Relaxed structures: P42/mnm ZnF2(100) on Cmcm InI(010)

3 cells of ZnF2(100) on 2 of InI(010), with [010] along [001]; the film is strained by +3.3% and +0.6% in the plane and −2.8% along its normal. The learned potential PET-MAD placed the film on the substrate, for up to three pairs of terminations. DFT then relaxed up to 6 Å on each side of the interface, with the rest of the substrate held and the rest of the film rigid, and the same atoms of each slab alone.

The interface (48 F, 16 I, 16 In and 24 Zn atoms), relaxed in r2SCAN+rVV10:
104
Lattice="4.711 0 0 0 9.7038 0 0 0 57.6" pbc="T T F"
In 1.186 4.851 7.196
In 1.186 9.703 7.196
I 3.544 2.431 7.769
I 3.544 7.283 7.769
I 1.181 0 10.404
I 1.181 4.852 10.404
In 3.527 2.416 10.984
In 3.527 7.268 10.984
In 1.178 2.426 13.499
In 1.178 7.278 13.499
I 3.533 0 14.087
I 3.533 4.852 14.087
I 1.178 2.426 16.707
I 1.178 7.278 16.707
In 3.533 0 17.295
In 3.533 4.852 17.295
In 1.178 0 19.813
In 1.178 4.852 19.813
I 3.533 2.426 20.401
I 3.533 7.278 20.401
I 1.178 0 23.021
I 1.178 4.852 23.021
In 3.533 2.426 23.609
In 3.533 7.278 23.609
In 1.168 2.429 26.177
In 1.169 7.256 26.172
I 3.514 9.7 26.587
I 3.508 4.845 26.71
I 1.117 7.262 29.445
I 1.117 2.429 29.462
In 3.45 9.694 29.79
In 3.464 4.846 29.921
F 3.961 0.019 32.502
F 3.917 3.245 32.499
F 3.921 6.497 32.496
Zn 4.58 1.647 33.401
Zn 4.543 4.871 33.389
Zn 4.579 8.094 33.403
F 0.954 0.018 34.232
F 0.947 3.26 34.222
F 0.945 6.481 34.226
F 3.227 1.636 34.847
F 3.225 8.104 34.846
F 3.221 4.871 34.852
Zn 2.266 0.019 35.705
Zn 2.26 3.252 35.703
Zn 2.259 6.489 35.705
F 1.327 1.637 36.586
F 1.326 4.87 36.587
F 1.327 8.105 36.586
F 3.692 0.018 37.085
F 3.692 3.252 37.083
F 3.692 6.488 37.084
Zn 4.61 1.635 37.973
Zn 4.61 4.869 37.973
Zn 4.61 8.104 37.973
F 0.801 0.023 38.889
F 0.801 3.257 38.889
F 0.801 6.492 38.889
F 3.157 1.641 39.335
F 3.157 4.876 39.335
F 3.157 8.11 39.335
Zn 2.254 0.017 40.25
Zn 2.254 3.252 40.25
Zn 2.254 6.487 40.25
F 1.355 1.627 41.169
F 1.355 4.862 41.169
F 1.355 8.097 41.169
F 3.71 0.011 41.609
F 3.71 3.245 41.609
F 3.71 6.48 41.609
Zn 4.61 1.635 42.527
Zn 4.61 4.869 42.527
Zn 4.61 8.104 42.527
F 0.801 0.023 43.443
F 0.801 3.257 43.443
F 0.801 6.492 43.443
F 3.157 1.641 43.889
F 3.157 4.876 43.889
F 3.157 8.11 43.889
Zn 2.254 0.017 44.804
Zn 2.254 3.252 44.804
Zn 2.254 6.487 44.804
F 1.345 1.633 45.709
F 1.345 4.868 45.709
F 1.345 8.102 45.709
F 3.699 0.019 46.178
F 3.699 3.254 46.178
F 3.699 6.489 46.178
Zn 4.612 1.636 47.085
Zn 4.612 4.871 47.085
Zn 4.612 8.105 47.085
F 0.838 0.018 47.975
F 0.838 3.253 47.975
F 0.838 6.487 47.975
F 3.258 1.639 48.524
F 3.258 4.873 48.524
F 3.258 8.108 48.524
Zn 2.204 0.003 49.414
Zn 2.204 3.237 49.414
Zn 2.204 6.472 49.414
F 1.652 1.616 50.358
F 1.652 4.85 50.358
F 1.652 8.085 50.358

The strained slab of P42/mnm ZnF2(100) alone (48 F and 24 Zn atoms), relaxed in r2SCAN+rVV10:
72
Lattice="4.711 0 0 0 9.7038 0 0 0 32" pbc="T T F"
F 3.99 0.004 7.041
F 3.99 3.238 7.041
F 3.99 6.473 7.042
Zn 4.527 1.624 7.991
Zn 4.527 4.858 7.991
Zn 4.527 8.093 7.991
F 0.891 0.02 8.868
F 0.891 3.254 8.868
F 0.891 6.489 8.868
F 3.173 1.634 9.425
F 3.173 4.868 9.425
F 3.172 8.103 9.425
Zn 2.231 0.018 10.314
Zn 2.231 3.252 10.314
Zn 2.231 6.487 10.314
F 1.316 1.636 11.213
F 1.316 4.87 11.213
F 1.316 8.105 11.213
F 3.676 0.017 11.681
F 3.677 3.252 11.68
F 3.676 6.487 11.68
Zn 4.585 1.635 12.585
Zn 4.585 4.869 12.585
Zn 4.585 8.104 12.585
F 0.776 0.023 13.5
F 0.776 3.257 13.5
F 0.776 6.492 13.5
F 3.133 1.641 13.946
F 3.133 4.876 13.946
F 3.133 8.11 13.946
Zn 2.229 0.017 14.861
Zn 2.229 3.252 14.861
Zn 2.229 6.487 14.861
F 1.331 1.627 15.78
F 1.331 4.862 15.78
F 1.331 8.097 15.78
F 3.686 0.011 16.22
F 3.686 3.245 16.22
F 3.686 6.48 16.22
Zn 4.585 1.635 17.138
Zn 4.585 4.869 17.138
Zn 4.585 8.104 17.138
F 0.776 0.023 18.054
F 0.776 3.257 18.054
F 0.776 6.492 18.054
F 3.133 1.641 18.5
F 3.133 4.876 18.5
F 3.133 8.11 18.5
Zn 2.229 0.017 19.415
Zn 2.229 3.252 19.415
Zn 2.229 6.487 19.415
F 1.32 1.633 20.32
F 1.32 4.867 20.32
F 1.32 8.102 20.32
F 3.674 0.019 20.789
F 3.674 3.254 20.789
F 3.674 6.489 20.789
Zn 4.588 1.636 21.696
Zn 4.588 4.871 21.696
Zn 4.588 8.105 21.696
F 0.814 0.018 22.586
F 0.814 3.253 22.586
F 0.814 6.487 22.586
F 3.234 1.639 23.135
F 3.234 4.873 23.135
F 3.234 8.108 23.135
Zn 2.18 0.003 24.025
Zn 2.18 3.237 24.025
Zn 2.18 6.472 24.025
F 1.628 1.615 24.969
F 1.628 4.85 24.969
F 1.628 8.085 24.969
